Relaxed structures: Ccce AuSn4(010) on Pn-3m SiC2N4(100)

1 cell of AuSn4(010) on 1 of SiC2N4(100), with [100] along [010]; the film is strained by +1.9% and +1.6% in the plane and −1.8% along its normal. The learned potential PET-MAD placed the film on the substrate, for up to three pairs of terminations. DFT then relaxed up to 6 Å on each side of the interface, with the rest of the substrate held and the rest of the film rigid, and the same atoms of each slab alone.

The interface (4 Au, 12 C, 24 N, 6 Si and 16 Sn atoms), relaxed in r2SCAN+rVV10:
62
Lattice="6.6394 0 0 0 6.6394 0 0 0 43.2" pbc="T T F"
N 6.25 0.354 6.786
C 5.962 1.147 7.597
N 5.722 2.094 8.466
Si 4.474 2.384 9.417
N 3.151 1.415 9.647
C 2.099 1.264 10.239
N 4.364 3.817 10.275
C 5.108 4.778 10.42
N 5.747 5.762 10.604
N 1.057 1.089 10.795
Si 0.055 0.045 11.676
N 5.674 0.966 12.605
N 0.966 5.674 12.605
C 4.98 1.66 13.299
C 1.66 4.98 13.299
N 4.286 2.354 13.993
N 2.354 4.286 13.993
Si 3.32 3.32 14.959
N 2.354 2.354 15.925
N 4.286 4.286 15.925
C 1.66 1.66 16.619
C 4.98 4.98 16.619
N 0.966 0.966 17.313
N 5.674 5.674 17.313
Si 0 0 18.279
N 5.674 0.966 19.245
N 0.966 5.674 19.245
C 4.98 1.66 19.939
C 1.66 4.98 19.939
N 4.286 2.354 20.633
N 2.354 4.286 20.633
Si 3.537 3.535 21.552
N 4.692 4.649 22.054
C 5.432 5.338 22.706
N 2.78 2.804 22.875
N 6.17 6.088 23.294
C 1.835 2.252 23.37
N 0.884 1.732 23.933
N 2.197 5.954 24.041
Si 0.704 0.068 24.336
C 3.028 5.27 24.631
N 3.854 4.554 25.133
Au 0.091 6.469 26.673
Sn 4.874 4.535 27.007
Sn 4.773 1.636 27.308
Sn 1.872 1.758 27.36
Sn 1.891 4.654 27.638
Sn 4.225 4.422 30.149
Sn 5.385 1.105 30.17
Sn 2.096 2.195 30.245
Sn 0.863 5.552 30.262
Au 6.518 3.278 31.715
Au 3.196 6.598 31.704
Sn 0.96 1.039 33.186
Sn 4.287 2.188 33.224
Sn 2.115 4.362 33.212
Sn 5.44 5.523 33.184
Sn 5.087 1.418 36.031
Sn 1.317 5.134 36.017
Sn 1.334 1.392 36.07
Sn 5.065 5.162 36.068
Au 3.199 3.278 36.353

The strained slab of Ccce AuSn4(010) alone (4 Au and 16 Sn atoms), relaxed in r2SCAN+rVV10:
20
Lattice="6.6394 0 0 0 6.6394 0 0 0 22.4" pbc="T T F"
Au 6.423 6.597 6.544
Sn 1.647 1.828 6.841
Sn 4.56 4.725 6.844
Sn 4.548 1.824 6.943
Sn 1.659 4.729 6.941
Sn 5.324 1.056 9.745
Sn 2.023 2.2 9.719
Sn 4.182 4.355 9.722
Sn 0.876 5.501 9.742
Au 6.422 3.277 11.216
Au 3.099 6.597 11.205
Sn 0.863 1.038 12.687
Sn 4.191 2.188 12.725
Sn 2.018 4.361 12.713
Sn 5.344 5.522 12.685
Sn 4.991 1.417 15.533
Sn 1.22 5.133 15.518
Sn 1.238 1.391 15.571
Sn 4.969 5.161 15.569
Au 3.103 3.277 15.854
